Relaxed structures: Pnma Sr2Ge(001) on Pnna SnWO4(010)

2 cells of Sr2Ge(001) on 3 of SnWO4(010), with [010] along [001]; the film is strained by +2.9% and −3.1% in the plane and +0.5% along its normal. The learned potential PET-MAD placed the film on the substrate, for up to three pairs of terminations. DFT then relaxed up to 6 Å on each side of the interface, with the rest of the substrate held and the rest of the film rigid, and the same atoms of each slab alone.

The strained slab of Pnma Sr2Ge(001) alone (20 Ge and 40 Sr atoms), relaxed in r2SCAN+rVV10:
60
Lattice="4.9797 0 0 0 16.6915 0 0 0 35.84" pbc="T T F"
Sr 3.581 4.168 6.725
Sr 3.581 12.513 6.725
Sr 1.092 0.712 7.4
Sr 1.092 9.057 7.4
Ge 1.092 5.869 7.516
Ge 1.092 14.215 7.516
Sr 3.582 6.828 9.121
Sr 3.582 15.173 9.121
Ge 3.582 1.726 9.197
Ge 3.582 10.072 9.197
Sr 1.092 3.905 9.955
Sr 1.092 12.251 9.955
Sr 1.092 8.103 11.462
Sr 1.092 16.449 11.462
Ge 3.58 5.85 12.1
Ge 3.58 14.195 12.1
Sr 3.581 2.549 12.381
Sr 3.581 10.895 12.381
Sr 1.092 5.055 13.856
Sr 1.092 13.401 13.856
Ge 1.092 1.75 14.137
Ge 1.092 10.096 14.137
Sr 3.582 7.824 14.785
Sr 3.582 16.17 14.785
Sr 3.586 3.652 16.256
Sr 3.586 11.998 16.256
Ge 1.095 5.922 16.905
Ge 1.095 14.267 16.905
Sr 1.094 0.878 17.184
Sr 1.094 9.223 17.184
Sr 3.584 6.718 18.665
Sr 3.584 15.063 18.665
Ge 3.583 1.676 18.944
Ge 3.583 10.021 18.944
Sr 1.093 3.948 19.596
Sr 1.093 12.294 19.596
Sr 1.09 8.122 21.062
Sr 1.09 16.468 21.062
Ge 3.58 5.85 21.713
Ge 3.58 14.195 21.713
Sr 3.581 2.549 21.995
Sr 3.581 10.895 21.995
Sr 1.092 5.055 23.469
Sr 1.092 13.401 23.469
Ge 1.092 1.75 23.75
Ge 1.092 10.096 23.75
Sr 3.582 7.824 24.398
Sr 3.582 16.17 24.398
Sr 3.585 3.681 25.881
Sr 3.585 12.027 25.881
Ge 1.092 5.864 26.644
Ge 1.092 14.21 26.644
Sr 1.092 0.757 26.727
Sr 1.092 9.103 26.727
Ge 3.58 1.706 28.337
Ge 3.58 10.052 28.337
Sr 3.582 6.879 28.465
Sr 3.582 15.225 28.465
Sr 1.092 3.411 29.128
Sr 1.092 11.756 29.128
